Relaxed structures from a DFT study of an adlayer of CN on Ru/Si-terminated CsCl-type RuSi(110)

They can include metastable forms and reference structures, such as a clean host or a free molecule. Learned potentials proposed many of the starting structures, and made any amorphous part.

A slab (C7N7Ru32Si32), relaxed in rev-vdW-DF2 with the first 32 atoms held:
78
Lattice="10.1525 0 0 -3.3842 9.5719 0 0 0 22.5" pbc="T T F"
Ru 0.846 1.196 6
Si 3.384 1.196 6
Ru 5.922 1.196 6
Si 8.46 1.196 6
Si 0 3.59 6
Ru 2.538 3.59 6
Si 5.076 3.59 6
Ru 7.614 3.59 6
Ru -0.846 5.982 6
Si 1.692 5.982 6
Ru 4.23 5.982 6
Si 6.768 5.982 6
Si -1.692 8.375 6
Ru 0.846 8.375 6
Si 3.384 8.375 6
Ru 5.922 8.375 6
Si 0 0 8.072
Ru 2.538 0 8.072
Si 5.076 0 8.072
Ru 7.614 0 8.072
Ru -0.846 2.393 8.072
Si 1.692 2.393 8.072
Ru 4.23 2.393 8.072
Si 6.768 2.393 8.072
Si -1.692 4.786 8.072
Ru 0.846 4.786 8.072
Si 3.384 4.786 8.072
Ru 5.922 4.786 8.072
Ru -2.538 7.179 8.072
Si 0 7.179 8.072
Ru 2.538 7.179 8.072
Si 5.076 7.179 8.072
Ru 4.209 6.03 10.048
Ru 0.813 1.187 10.137
Ru 5.964 1.174 10.095
Ru 2.534 3.536 10.056
Ru 7.551 3.624 10.067
Ru -0.787 5.977 10.081
Ru 5.973 8.327 10.139
Ru 0.848 8.384 10.091
Si 3.394 8.409 10.136
Si 3.379 1.16 10.16
Si 8.506 1.305 10.206
Si 5.022 3.61 10.212
Si 1.735 5.981 10.229
Si -1.695 8.298 10.197
Si 0.004 3.637 10.293
Si 6.752 5.924 10.27
Si 6.759 2.538 12.139
Ru 7.83 0.168 12.179
Ru 4.285 2.214 12.193
Si 1.717 2.386 12.163
Si -0.036 7.089 12.176
Si 4.994 7.189 12.159
Ru 2.507 7.412 12.232
Ru -0.896 9.519 12.188
Si 5.135 0.042 12.303
Ru 9.196 2.698 12.258
Ru 1.253 4.783 12.334
Ru 5.506 4.818 12.309
Ru 7.641 6.954 12.275
Si -3.285 9.326 12.267
Si 3.382 4.803 13.586
Si 8.436 4.798 13.564
C 8.88 0.895 13.755
C 3.839 2.663 14.041
C 6.274 4.515 14.032
C 0.454 4.988 14.055
C 2.926 6.936 14.071
C 7.022 7.424 14.145
C -0.506 9.39 14.162
N 9.45 1.723 14.409
N 7.139 4.309 14.841
N 3.434 3.412 14.884
N -0.418 5.163 14.865
N 3.318 6.172 14.907
N 6.559 7.739 15.176
N -0.157 9.325 15.278

A slab (C7N7Ru32Si32), relaxed in rev-vdW-DF2 with the first 32 atoms held:
78
Lattice="10.1525 0 0 -3.3842 9.5719 0 0 0 22.5" pbc="T T F"
Ru 0.846 1.196 6
Si 3.384 1.196 6
Ru 5.922 1.196 6
Si 8.46 1.196 6
Si 0 3.59 6
Ru 2.538 3.59 6
Si 5.076 3.59 6
Ru 7.614 3.59 6
Ru -0.846 5.982 6
Si 1.692 5.982 6
Ru 4.23 5.982 6
Si 6.768 5.982 6
Si -1.692 8.375 6
Ru 0.846 8.375 6
Si 3.384 8.375 6
Ru 5.922 8.375 6
Si 0 0 8.072
Ru 2.538 0 8.072
Si 5.076 0 8.072
Ru 7.614 0 8.072
Ru -0.846 2.393 8.072
Si 1.692 2.393 8.072
Ru 4.23 2.393 8.072
Si 6.768 2.393 8.072
Si -1.692 4.786 8.072
Ru 0.846 4.786 8.072
Si 3.384 4.786 8.072
Ru 5.922 4.786 8.072
Ru -2.538 7.179 8.072
Si 0 7.179 8.072
Ru 2.538 7.179 8.072
Si 5.076 7.179 8.072
Ru 2.559 3.539 10.047
Si 3.393 1.139 10.149
Ru 0.807 1.235 10.145
Ru 5.944 1.205 10.06
Ru 7.563 3.601 10.077
Ru -0.793 5.942 10.063
Ru 4.23 6.052 10.058
Ru 0.781 8.374 10.054
Ru 5.955 8.388 10.137
Si 8.461 1.253 10.201
Si 5.035 3.591 10.215
Si 1.745 5.987 10.201
Si -1.729 8.28 10.222
Si 3.379 8.446 10.191
Si 0.022 3.655 10.261
Si 6.771 5.934 10.295
Si 1.773 2.392 12.149
Si 6.786 2.449 12.121
Si 0.005 7.051 12.103
Ru 7.729 0.028 12.248
Ru 4.276 2.109 12.224
Si 5.043 7.176 12.163
Ru 2.432 7.45 12.206
Ru -1.052 9.412 12.242
Si -0.059 0.245 12.277
Ru -0.872 2.612 12.271
Ru 1.259 4.78 12.294
Ru 5.512 4.781 12.318
Ru -2.428 6.872 12.27
Si 1.524 9.523 12.996
Si -1.66 4.763 13.538
Si 3.387 4.763 13.552
C -1.983 8.61 13.844
C 6.846 0.212 14.016
C 3.836 2.649 14.024
C 6.322 4.551 14.03
C 0.49 5.066 14.02
C 2.905 6.886 13.991
C -0.479 2.156 14.2
N -2.574 7.783 14.474
N 5.837 0.203 14.675
N 7.195 4.368 14.837
N -0.373 5.263 14.833
N 3.33 6.155 14.845
N 3.435 3.394 14.876
N -0.22 1.814 15.29

A slab (C7N7Ru32Si32), relaxed in rev-vdW-DF2 with the first 32 atoms held:
78
Lattice="10.1525 0 0 -3.3842 9.5719 0 0 0 22.5" pbc="T T F"
Ru 0.846 1.196 6
Si 3.384 1.196 6
Ru 5.922 1.196 6
Si 8.46 1.196 6
Si 0 3.59 6
Ru 2.538 3.59 6
Si 5.076 3.59 6
Ru 7.614 3.59 6
Ru -0.846 5.982 6
Si 1.692 5.982 6
Ru 4.23 5.982 6
Si 6.768 5.982 6
Si -1.692 8.375 6
Ru 0.846 8.375 6
Si 3.384 8.375 6
Ru 5.922 8.375 6
Si 0 0 8.072
Ru 2.538 0 8.072
Si 5.076 0 8.072
Ru 7.614 0 8.072
Ru -0.846 2.393 8.072
Si 1.692 2.393 8.072
Ru 4.23 2.393 8.072
Si 6.768 2.393 8.072
Si -1.692 4.786 8.072
Ru 0.846 4.786 8.072
Si 3.384 4.786 8.072
Ru 5.922 4.786 8.072
Ru -2.538 7.179 8.072
Si 0 7.179 8.072
Ru 2.538 7.179 8.072
Si 5.076 7.179 8.072
Ru 4.208 6.03 10.048
Ru 0.813 1.187 10.137
Ru 5.963 1.174 10.096
Ru 2.533 3.536 10.056
Ru 7.551 3.624 10.068
Ru -0.787 5.976 10.081
Ru 5.973 8.327 10.138
Ru 0.848 8.384 10.091
Si 3.395 8.409 10.136
Si 3.378 1.16 10.161
Si 8.506 1.306 10.206
Si 5.022 3.61 10.212
Si 1.734 5.981 10.229
Si -1.696 8.297 10.197
Si 0.005 3.638 10.293
Si 6.753 5.924 10.271
Si 6.759 2.537 12.139
Ru 7.831 0.168 12.179
Ru 4.284 2.214 12.193
Si 1.716 2.387 12.163
Si -0.036 7.088 12.177
Si 4.995 7.189 12.16
Ru 2.507 7.414 12.232
Ru -0.896 9.518 12.189
Si 5.139 0.045 12.302
Ru 9.197 2.698 12.257
Ru 1.254 4.784 12.335
Ru 5.507 4.818 12.309
Ru 7.64 6.954 12.276
Si -3.285 9.326 12.265
Si 3.383 4.802 13.586
Si 8.437 4.798 13.565
C 8.879 0.895 13.755
C 3.839 2.662 14.041
C 6.275 4.516 14.032
C 0.454 4.99 14.056
C 2.928 6.936 14.071
C 7.014 7.423 14.143
C -0.516 9.394 14.164
N 9.454 1.721 14.408
N 7.139 4.31 14.842
N 3.434 3.412 14.885
N -0.417 5.164 14.867
N 3.32 6.171 14.906
N 6.543 7.738 15.171
N -0.17 9.33 15.282

A slab (C7N7Ru32Si32), relaxed in rev-vdW-DF2 with the first 32 atoms held:
78
Lattice="10.1525 0 0 -3.3842 9.5719 0 0 0 22.5" pbc="T T F"
Ru 0.846 1.196 6
Si 3.384 1.196 6
Ru 5.922 1.196 6
Si 8.46 1.196 6
Si 0 3.59 6
Ru 2.538 3.59 6
Si 5.076 3.59 6
Ru 7.614 3.59 6
Ru -0.846 5.982 6
Si 1.692 5.982 6
Ru 4.23 5.982 6
Si 6.768 5.982 6
Si -1.692 8.375 6
Ru 0.846 8.375 6
Si 3.384 8.375 6
Ru 5.922 8.375 6
Si 0 0 8.072
Ru 2.538 0 8.072
Si 5.076 0 8.072
Ru 7.614 0 8.072
Ru -0.846 2.393 8.072
Si 1.692 2.393 8.072
Ru 4.23 2.393 8.072
Si 6.768 2.393 8.072
Si -1.692 4.786 8.072
Ru 0.846 4.786 8.072
Si 3.384 4.786 8.072
Ru 5.922 4.786 8.072
Ru -2.538 7.179 8.072
Si 0 7.179 8.072
Ru 2.538 7.179 8.072
Si 5.076 7.179 8.072
Ru 5.981 1.2 10.049
Ru 0.829 1.193 10.129
Ru 2.549 3.522 10.064
Ru 7.554 3.632 10.069
Ru -0.799 5.978 10.082
Ru 4.223 6.017 10.076
Ru 0.827 8.37 10.058
Ru 5.942 8.359 10.119
Si 3.417 1.145 10.195
Si 8.5 1.287 10.208
Si 5.033 3.612 10.239
Si 6.756 5.939 10.226
Si 1.735 5.984 10.231
Si -1.683 8.359 10.184
Si 3.378 8.432 10.156
Si 0.009 3.664 10.282
Si 6.772 2.446 12.108
Si -0.004 7.136 12.125
Ru 2.446 0.018 12.239
Ru 7.801 0.142 12.229
Ru 4.365 2.155 12.22
Si 1.75 2.409 12.17
Ru 9.201 2.652 12.207
Ru 7.628 7.074 12.211
Si 5.018 7.165 12.151
Ru 2.487 7.462 12.225
Si -3.325 9.447 12.219
Ru 1.256 4.778 12.328
Ru 5.697 4.796 12.317
Si 5.212 0.042 12.999
Si 8.105 4.762 13.182
Si 3.431 4.762 13.549
C 8.755 0.885 13.854
C 0.198 4.904 13.922
C 3.875 2.673 14.023
C 2.946 6.887 14.01
C -0.09 9.376 14.024
C 6.266 4.431 14.225
C 7.411 7.4 14.187
N 9.39 1.695 14.458
N -0.831 4.966 14.546
N 0.913 9.37 14.689
N 3.377 6.141 14.848
N 3.431 3.383 14.88
N 6.653 4.115 15.295
N 7.255 7.671 15.316

A slab (C8N8Ru32Si32), relaxed in rev-vdW-DF2 with the first 32 atoms held:
80
Lattice="10.1525 0 0 -3.3842 9.5719 0 0 0 22.5" pbc="T T F"
Ru 0.846 1.196 6
Si 3.384 1.196 6
Ru 5.922 1.196 6
Si 8.46 1.196 6
Si 0 3.59 6
Ru 2.538 3.59 6
Si 5.076 3.59 6
Ru 7.614 3.59 6
Ru -0.846 5.982 6
Si 1.692 5.982 6
Ru 4.23 5.982 6
Si 6.768 5.982 6
Si -1.692 8.375 6
Ru 0.846 8.375 6
Si 3.384 8.375 6
Ru 5.922 8.375 6
Si 0 0 8.072
Ru 2.538 0 8.072
Si 5.076 0 8.072
Ru 7.614 0 8.072
Ru -0.846 2.393 8.072
Si 1.692 2.393 8.072
Ru 4.23 2.393 8.072
Si 6.768 2.393 8.072
Si -1.692 4.786 8.072
Ru 0.846 4.786 8.072
Si 3.384 4.786 8.072
Ru 5.922 4.786 8.072
Ru -2.538 7.179 8.072
Si 0 7.179 8.072
Ru 2.538 7.179 8.072
Si 5.076 7.179 8.072
Ru 5.986 1.179 10.065
Ru 0.809 1.251 10.064
Ru 2.576 3.535 10.065
Ru 7.551 3.607 10.065
Ru -0.782 5.965 10.065
Ru 4.193 6.037 10.065
Ru 5.96 8.321 10.065
Ru 0.782 8.393 10.065
Si 3.344 1.132 10.216
Si 8.508 1.256 10.216
Si 5.029 3.53 10.216
Si 0.041 3.654 10.216
Si 6.728 5.918 10.216
Si 1.74 6.042 10.216
Si -1.74 8.316 10.216
Si 3.425 8.441 10.216
Si 1.692 2.393 12.111
Si 6.769 2.394 12.111
Si 0 7.179 12.111
Si 5.075 7.179 12.111
Ru 8.067 0.083 12.308
Ru 4.303 1.939 12.308
Ru -0.919 2.848 12.308
Ru 5.47 4.704 12.308
Ru 1.3 4.869 12.308
Ru 7.687 6.726 12.308
Ru 2.465 7.635 12.308
Ru -1.299 9.49 12.308
Si 0 0.001 13.591
Si 5.077 0.001 13.591
Si -1.692 4.787 13.591
Si 3.385 4.787 13.591
C 7.264 0.323 14.014
C -0.426 2.171 14.014
C 3.809 2.617 14.014
C 6.273 4.464 14.014
C 0.496 5.108 14.014
C 2.958 6.957 14.014
C 7.193 7.403 14.014
C -0.495 9.249 14.015
N 6.392 0.46 14.836
N -0.007 1.393 14.836
N 3.39 3.394 14.836
N 7.146 4.328 14.836
N -0.376 5.245 14.836
N 3.378 6.18 14.836
N 6.774 8.18 14.837
N 0.378 9.114 14.836

A slab (C8N8Ru32Si32), relaxed in rev-vdW-DF2 with the first 32 atoms held:
80
Lattice="10.1525 0 0 -3.3842 9.5719 0 0 0 22.5" pbc="T T F"
Ru 0.846 1.196 6
Si 3.384 1.196 6
Ru 5.922 1.196 6
Si 8.46 1.196 6
Si 0 3.59 6
Ru 2.538 3.59 6
Si 5.076 3.59 6
Ru 7.614 3.59 6
Ru -0.846 5.982 6
Si 1.692 5.982 6
Ru 4.23 5.982 6
Si 6.768 5.982 6
Si -1.692 8.375 6
Ru 0.846 8.375 6
Si 3.384 8.375 6
Ru 5.922 8.375 6
Si 0 0 8.072
Ru 2.538 0 8.072
Si 5.076 0 8.072
Ru 7.614 0 8.072
Ru -0.846 2.393 8.072
Si 1.692 2.393 8.072
Ru 4.23 2.393 8.072
Si 6.768 2.393 8.072
Si -1.692 4.786 8.072
Ru 0.846 4.786 8.072
Si 3.384 4.786 8.072
Ru 5.922 4.786 8.072
Ru -2.538 7.179 8.072
Si 0 7.179 8.072
Ru 2.538 7.179 8.072
Si 5.076 7.179 8.072
Ru 5.986 1.18 10.065
Ru 0.809 1.25 10.065
Ru 2.577 3.534 10.064
Ru 7.55 3.609 10.064
Ru -0.782 5.966 10.065
Ru 4.193 6.037 10.065
Ru 5.962 8.32 10.064
Ru 0.782 8.395 10.064
Si 3.347 1.135 10.218
Si 8.509 1.26 10.215
Si 5.031 3.533 10.218
Si 0.043 3.657 10.215
Si 6.731 5.92 10.217
Si 1.741 6.045 10.214
Si -1.738 8.32 10.218
Si 3.428 8.442 10.214
Si 1.693 2.397 12.111
Si 6.772 2.396 12.111
Si 0.004 7.182 12.111
Si 5.079 7.184 12.111
Ru 8.075 0.087 12.308
Ru 4.307 1.947 12.308
Ru -0.917 2.856 12.308
Ru 5.477 4.71 12.308
Ru 1.306 4.873 12.307
Ru 7.691 6.733 12.308
Ru 2.467 7.642 12.308
Ru -1.291 9.496 12.308
Si 0.008 0.006 13.591
Si 5.081 0.009 13.591
Si -1.689 4.795 13.591
Si 3.391 4.793 13.591
C 7.27 0.328 14.014
C -0.422 2.178 14.013
C 3.815 2.626 14.015
C 6.279 4.471 14.015
C 0.501 5.115 14.012
C 2.963 6.964 14.013
C 7.199 7.41 14.015
C -0.488 9.257 14.015
N 6.397 0.468 14.834
N 0 1.401 14.834
N 3.397 3.402 14.838
N 7.15 4.337 14.84
N -0.372 5.255 14.833
N 3.385 6.187 14.834
N 6.782 8.187 14.839
N 0.383 9.123 14.839

A slab (C8N8Ru32Si32), relaxed in rev-vdW-DF2 with the first 32 atoms held:
80
Lattice="10.1525 0 0 -3.3842 9.5719 0 0 0 22.5" pbc="T T F"
Ru 0.846 1.196 6
Si 3.384 1.196 6
Ru 5.922 1.196 6
Si 8.46 1.196 6
Si 0 3.59 6
Ru 2.538 3.59 6
Si 5.076 3.59 6
Ru 7.614 3.59 6
Ru -0.846 5.982 6
Si 1.692 5.982 6
Ru 4.23 5.982 6
Si 6.768 5.982 6
Si -1.692 8.375 6
Ru 0.846 8.375 6
Si 3.384 8.375 6
Ru 5.922 8.375 6
Si 0 0 8.072
Ru 2.538 0 8.072
Si 5.076 0 8.072
Ru 7.614 0 8.072
Ru -0.846 2.393 8.072
Si 1.692 2.393 8.072
Ru 4.23 2.393 8.072
Si 6.768 2.393 8.072
Si -1.692 4.786 8.072
Ru 0.846 4.786 8.072
Si 3.384 4.786 8.072
Ru 5.922 4.786 8.072
Ru -2.538 7.179 8.072
Si 0 7.179 8.072
Ru 2.538 7.179 8.072
Si 5.076 7.179 8.072
Ru 2.569 3.567 10.045
Ru 0.808 8.379 10.036
Ru 0.847 1.229 10.098
Ru 6.004 1.187 10.093
Ru 7.548 3.635 10.072
Ru -0.792 5.965 10.057
Ru 4.214 6.067 10.055
Si 3.401 1.157 10.164
Si 8.518 1.264 10.226
Si 0.01 3.636 10.241
Si 5.035 3.615 10.215
Si 1.734 6.016 10.193
Si -1.702 8.324 10.169
Si 3.372 8.428 10.164
Ru 5.986 8.377 10.202
Si 6.753 5.934 10.265
Si 1.725 2.41 12.093
Si 6.748 2.519 12.096
Si -0.01 7.063 12.107
Ru 4.282 2.16 12.223
Ru -0.938 2.76 12.249
Si 4.898 7.181 12.155
Ru -0.936 9.492 12.191
Ru 1.283 4.839 12.3
Ru 5.491 4.829 12.317
Ru 7.721 6.856 12.285
Ru 2.394 7.635 12.277
Ru 7.979 0.11 12.411
Si 6.927 9.05 12.604
Si 4.761 0.038 13.243
C 9.347 1.046 13.59
Si -1.687 4.77 13.585
Si 3.379 4.806 13.588
C 6.873 0.296 13.997
C 3.837 2.701 14.013
C 6.28 4.528 14.026
C 0.492 5.013 14.029
C 2.861 6.976 14.016
C 7.142 7.452 14.138
C -0.525 9.315 14.169
N -0.424 1.893 14.365
N 5.915 0.42 14.703
N 7.147 4.329 14.838
N 3.285 6.198 14.83
N 3.434 3.425 14.885
N -0.37 5.151 14.856
N 6.749 7.941 15.136
N -0.183 9.161 15.29

A slab (C8N8Ru32Si32), relaxed in rev-vdW-DF2 with the first 32 atoms held:
80
Lattice="10.1525 0 0 -3.3842 9.5719 0 0 0 22.5" pbc="T T F"
Ru 0.846 1.196 6
Si 3.384 1.196 6
Ru 5.922 1.196 6
Si 8.46 1.196 6
Si 0 3.59 6
Ru 2.538 3.59 6
Si 5.076 3.59 6
Ru 7.614 3.59 6
Ru -0.846 5.982 6
Si 1.692 5.982 6
Ru 4.23 5.982 6
Si 6.768 5.982 6
Si -1.692 8.375 6
Ru 0.846 8.375 6
Si 3.384 8.375 6
Ru 5.922 8.375 6
Si 0 0 8.072
Ru 2.538 0 8.072
Si 5.076 0 8.072
Ru 7.614 0 8.072
Ru -0.846 2.393 8.072
Si 1.692 2.393 8.072
Ru 4.23 2.393 8.072
Si 6.768 2.393 8.072
Si -1.692 4.786 8.072
Ru 0.846 4.786 8.072
Si 3.384 4.786 8.072
Ru 5.922 4.786 8.072
Ru -2.538 7.179 8.072
Si 0 7.179 8.072
Ru 2.538 7.179 8.072
Si 5.076 7.179 8.072
Ru 5.982 1.189 10.054
Ru 0.823 1.257 10.057
Ru 2.586 3.542 10.057
Ru 7.543 3.613 10.058
Ru -0.797 5.962 10.09
Ru 4.204 6.037 10.062
Ru 5.96 8.323 10.068
Ru 0.787 8.383 10.053
Si 3.374 1.143 10.208
Si 8.528 1.278 10.205
Si 5.038 3.565 10.229
Si 0.05 3.658 10.218
Si 1.749 6.049 10.208
Si -1.745 8.309 10.207
Si 3.421 8.449 10.208
Si 6.773 5.942 10.312
Si 1.71 2.412 12.1
Si 6.785 2.403 12.102
Si 0.004 7.169 12.111
Si 5.03 7.175 12.118
Ru -1.183 9.519 12.234
Ru 8.018 0.082 12.251
Ru 4.331 1.991 12.298
Ru -0.919 2.841 12.291
Ru 5.498 4.742 12.323
Ru 1.317 4.869 12.296
Ru 7.69 6.843 12.344
Ru 2.456 7.64 12.296
Si -3.351 9.477 13.311
Si 5.077 0.026 13.555
Si 3.396 4.8 13.591
Si 8.409 4.781 13.616
C 7.258 0.329 13.989
C -0.407 2.059 13.963
C 3.827 2.641 14.012
C 6.276 4.384 14.027
C 0.49 5.056 13.995
C 2.937 6.968 14.009
C -0.462 9.279 13.994
C 7.083 7.916 14.29
N 0.005 1.193 14.694
N 7.536 6.883 14.668
N 6.397 0.47 14.82
N 3.405 3.408 14.842
N 7.13 4.144 14.843
N -0.38 5.14 14.824
N 3.362 6.197 14.834
N 0.382 9.143 14.842

A slab (C9N9Ru32Si32), relaxed in rev-vdW-DF2 with the first 32 atoms held:
82
Lattice="10.1525 0 0 -3.3842 9.5719 0 0 0 22.5" pbc="T T F"
Ru 0.846 1.196 6
Si 3.384 1.196 6
Ru 5.922 1.196 6
Si 8.46 1.196 6
Si 0 3.59 6
Ru 2.538 3.59 6
Si 5.076 3.59 6
Ru 7.614 3.59 6
Ru -0.846 5.982 6
Si 1.692 5.982 6
Ru 4.23 5.982 6
Si 6.768 5.982 6
Si -1.692 8.375 6
Ru 0.846 8.375 6
Si 3.384 8.375 6
Ru 5.922 8.375 6
Si 0 0 8.072
Ru 2.538 0 8.072
Si 5.076 0 8.072
Ru 7.614 0 8.072
Ru -0.846 2.393 8.072
Si 1.692 2.393 8.072
Ru 4.23 2.393 8.072
Si 6.768 2.393 8.072
Si -1.692 4.786 8.072
Ru 0.846 4.786 8.072
Si 3.384 4.786 8.072
Ru 5.922 4.786 8.072
Ru -2.538 7.179 8.072
Si 0 7.179 8.072
Ru 2.538 7.179 8.072
Si 5.076 7.179 8.072
Ru 6.039 1.232 10.048
Ru 2.627 3.54 10.037
Ru 5.95 8.373 9.989
Ru 0.844 1.271 10.09
Ru 4.186 6.031 10.053
Si 6.675 5.997 10.129
Ru 0.825 8.431 10.053
Si 3.43 8.434 10.132
Si 3.468 1.194 10.244
Si 8.557 1.206 10.236
Si 0.069 3.689 10.188
Ru 7.645 3.695 10.212
Si 1.725 6.106 10.204
Si -1.701 8.441 10.188
Si 5.066 3.567 10.257
Ru -0.771 6.036 10.293
Si 1.901 2.408 12.075
Si 4.93 7.12 12.122
Si 6.971 2.155 12.151
Ru 1.421 4.821 12.227
Ru 7.395 7.286 12.166
Ru 2.338 0.028 12.292
Ru 4.539 2.047 12.32
Ru -0.727 2.685 12.317
Ru 5.617 4.814 12.267
Si 7.943 5.016 12.281
Ru 2.519 7.721 12.288
Ru 5.025 9.542 12.378
Si 0.081 7.288 12.475
C 0.009 4.638 13.422
N -1.21 4.43 13.62
Si -3.055 9.434 13.634
Si 5.259 0.127 13.658
Si 3.462 4.8 13.662
C -0.15 1.944 13.984
C 3.962 2.683 14.024
C 2.945 6.989 13.995
C -0.311 9.556 14.039
C 7.555 0.213 14.052
C 6.093 4.667 14.218
C 7.324 7.388 14.15
C -0.073 6.888 14.322
N 6.645 0.398 14.823
N 3.33 6.208 14.828
N 0.314 1.29 14.877
N 3.448 3.391 14.853
N 0.519 9.555 14.915
N 7.081 8.108 15.075
N 6.392 4.636 15.352
N -0.082 6.665 15.469

A slab (C9N9Ru32Si32), relaxed in rev-vdW-DF2 with the first 32 atoms held:
82
Lattice="10.1525 0 0 -3.3842 9.5719 0 0 0 22.5" pbc="T T F"
Ru 0.846 1.196 6
Si 3.384 1.196 6
Ru 5.922 1.196 6
Si 8.46 1.196 6
Si 0 3.59 6
Ru 2.538 3.59 6
Si 5.076 3.59 6
Ru 7.614 3.59 6
Ru -0.846 5.982 6
Si 1.692 5.982 6
Ru 4.23 5.982 6
Si 6.768 5.982 6
Si -1.692 8.375 6
Ru 0.846 8.375 6
Si 3.384 8.375 6
Ru 5.922 8.375 6
Si 0 0 8.072
Ru 2.538 0 8.072
Si 5.076 0 8.072
Ru 7.614 0 8.072
Ru -0.846 2.393 8.072
Si 1.692 2.393 8.072
Ru 4.23 2.393 8.072
Si 6.768 2.393 8.072
Si -1.692 4.786 8.072
Ru 0.846 4.786 8.072
Si 3.384 4.786 8.072
Ru 5.922 4.786 8.072
Ru -2.538 7.179 8.072
Si 0 7.179 8.072
Ru 2.538 7.179 8.072
Si 5.076 7.179 8.072
Ru 2.597 3.529 10.045
Ru 0.843 8.413 10.004
Ru 5.913 8.37 10.038
Ru 0.854 1.197 10.111
Ru 6.008 1.247 10.055
Ru -0.839 6.009 10.146
Ru 4.18 6.015 10.059
Si -1.701 8.359 10.145
Si 3.474 1.174 10.197
Si 8.545 1.234 10.152
Si 0.062 3.705 10.223
Si 6.691 5.988 10.174
Si 1.682 6.101 10.199
Si 3.375 8.432 10.201
Si 5.037 3.596 10.264
Ru 7.655 3.656 10.308
Si 6.793 2.24 12.128
Si 1.912 2.386 12.066
Ru 7.919 0.045 12.198
Ru 1.29 4.829 12.222
Si 4.845 7.142 12.153
Ru 7.456 7.229 12.182
Ru -0.89 9.504 12.188
Ru 4.406 2.093 12.307
Ru -0.594 2.454 12.285
Ru 5.537 4.82 12.311
Ru 2.32 7.681 12.336
Si 0.15 0.131 12.446
Si 7.839 4.936 12.467
Si -0.125 7.086 12.752
C -0.075 4.41 13.427
Si 5.042 0.13 13.62
N -1.274 4.163 13.674
Si 3.356 4.812 13.672
C 7.283 0.289 14.018
C -0.032 1.616 14.047
C 3.803 2.686 14.027
C 2.804 6.973 14.033
C -0.497 9.523 14.105
C 6.016 4.496 14.248
C 7.128 7.454 14.153
C -0.169 6.761 14.594
N 6.427 0.425 14.846
N 3.238 6.199 14.849
N 3.289 3.389 14.856
N 3.695 0.003 14.987
N 0.279 1.24 15.119
N 6.816 7.66 15.264
N 6.312 4.249 15.354
N -0.088 6.495 15.727

A slab (C9N9Ru32Si32), relaxed in rev-vdW-DF2 with the first 32 atoms held:
82
Lattice="10.1525 0 0 -3.3842 9.5719 0 0 0 22.5" pbc="T T F"
Ru 0.846 1.196 6
Si 3.384 1.196 6
Ru 5.922 1.196 6
Si 8.46 1.196 6
Si 0 3.59 6
Ru 2.538 3.59 6
Si 5.076 3.59 6
Ru 7.614 3.59 6
Ru -0.846 5.982 6
Si 1.692 5.982 6
Ru 4.23 5.982 6
Si 6.768 5.982 6
Si -1.692 8.375 6
Ru 0.846 8.375 6
Si 3.384 8.375 6
Ru 5.922 8.375 6
Si 0 0 8.072
Ru 2.538 0 8.072
Si 5.076 0 8.072
Ru 7.614 0 8.072
Ru -0.846 2.393 8.072
Si 1.692 2.393 8.072
Ru 4.23 2.393 8.072
Si 6.768 2.393 8.072
Si -1.692 4.786 8.072
Ru 0.846 4.786 8.072
Si 3.384 4.786 8.072
Ru 5.922 4.786 8.072
Ru -2.538 7.179 8.072
Si 0 7.179 8.072
Ru 2.538 7.179 8.072
Si 5.076 7.179 8.072
Ru 2.597 3.529 10.045
Ru 0.843 8.413 10.003
Ru 5.914 8.37 10.038
Ru 0.854 1.197 10.111
Ru 6.008 1.247 10.056
Ru -0.839 6.008 10.145
Ru 4.179 6.016 10.059
Si -1.702 8.358 10.145
Si 3.474 1.174 10.197
Si 8.545 1.234 10.152
Si 0.062 3.705 10.224
Si 6.691 5.988 10.174
Si 1.681 6.101 10.199
Si 3.375 8.432 10.201
Si 5.037 3.596 10.264
Ru 7.655 3.656 10.309
Si 6.793 2.238 12.127
Si 1.912 2.386 12.065
Ru 7.919 0.045 12.198
Ru 1.289 4.829 12.222
Si 4.842 7.141 12.154
Ru 7.456 7.228 12.182
Ru -0.889 9.502 12.188
Ru 4.406 2.093 12.307
Ru -0.593 2.453 12.285
Ru 5.535 4.82 12.311
Ru 2.318 7.682 12.337
Si 0.15 0.129 12.447
Si 7.836 4.935 12.471
Si -0.128 7.085 12.754
C -0.076 4.409 13.427
Si 5.042 0.131 13.622
N -1.274 4.162 13.675
Si 3.355 4.813 13.672
C 7.284 0.288 14.018
C -0.031 1.615 14.048
C 3.802 2.687 14.026
C 2.802 6.974 14.033
C -0.499 9.523 14.105
C 6.016 4.494 14.247
C 7.127 7.452 14.153
C -0.17 6.762 14.597
N 6.428 0.425 14.847
N 3.236 6.2 14.85
N 3.288 3.39 14.856
N 3.695 0.004 14.985
N 0.281 1.238 15.119
N 6.813 7.658 15.263
N 6.314 4.245 15.353
N -0.088 6.497 15.73
